Relaxed structures: Rb4MoS4

One point defect at a time was put into Rb4MoS4: Rb vacancy; S-on-Mo antisite. The perfect cell has 36 atoms. Its lattice was held, and the atoms relaxed.

A neutral Rb vacancy in Rb4MoS4 (P-43m), 36-atom cell, spin-polarized, relaxed in PBEsol (VASP):
{"group": "R3m", "cell": {"a": 18.682, "c": 11.441}, "sites": [["Mo", "3a", 0, 0, 0.5438], ["Mo", "9b", 0.1728, 0.3457, 0.8295], ["Rb", "9b", 0.0947, 0.1894, 0.4093], ["Rb", "9b", 0.1376, 0.0688, 0.0248], ["Rb", "9b", 0.1695, 0.339, 0.1235], ["Rb", "18c", 0.0924, 0.4015, 0.4048], ["S", "3a", 0, 0, 0.3455], ["S", "9b", 0.1075, 0.215, 0.9005], ["S", "9b", 0.1352, 0.0676, 0.5946], ["S", "9b", 0.1681, 0.3362, 0.6281], ["S", "18c", 0.1062, 0.4127, 0.8936]]}

A neutral S-on-Mo antisite in Rb4MoS4 (P-43m), 36-atom cell, spin-polarized, relaxed in PBEsol (VASP):
36
Lattice="6.6052 6.6052 6.6052 -6.6052 6.6052 -6.6052 -6.6052 6.6052 6.6052" pbc="T T T"
Mo -9.868 9.883 -3.322
S -4.62 4.733 -2.029
S -8.554 8.594 -2.012
Rb -4.962 8.584 -1.933
S -5.208 11.736 -1.469
Rb -8.197 11.917 -1.288
Rb -2.184 11.959 -1.246
Rb -4.955 5.384 1.221
Rb 1.149 11.619 1.208
Rb -8.688 14.364 1.159
Rb -1.506 14.487 1.282
Rb -7.866 8.056 1.394
Rb -1.261 7.993 1.457
S -11.694 14.697 1.492
Rb -5.451 11.982 1.595
S -4.599 8.633 1.9
S -1.948 4.588 1.994
Rb 1.643 4.666 1.984
S 2.006 8.5 2.033
S -8.692 11.161 1.978
S -4.609 15.236 2.032
S -2.089 11.262 2.074
S -8.91 16.442 3.237
Mo -3.396 9.919 3.316
Mo 3.209 9.916 3.319
S -4.625 17.73 4.525
S -2.087 8.578 4.561
S 4.516 8.674 4.662
S -4.62 11.176 4.738
S -7.903 15.37 4.713
Rb -5.456 7.808 5.019
Rb -7.883 11.808 5.233
Rb -1.278 11.833 5.209
Rb 1.155 8.195 5.383
Rb -4.955 14.425 5.389
S -1.298 11.312 8.771
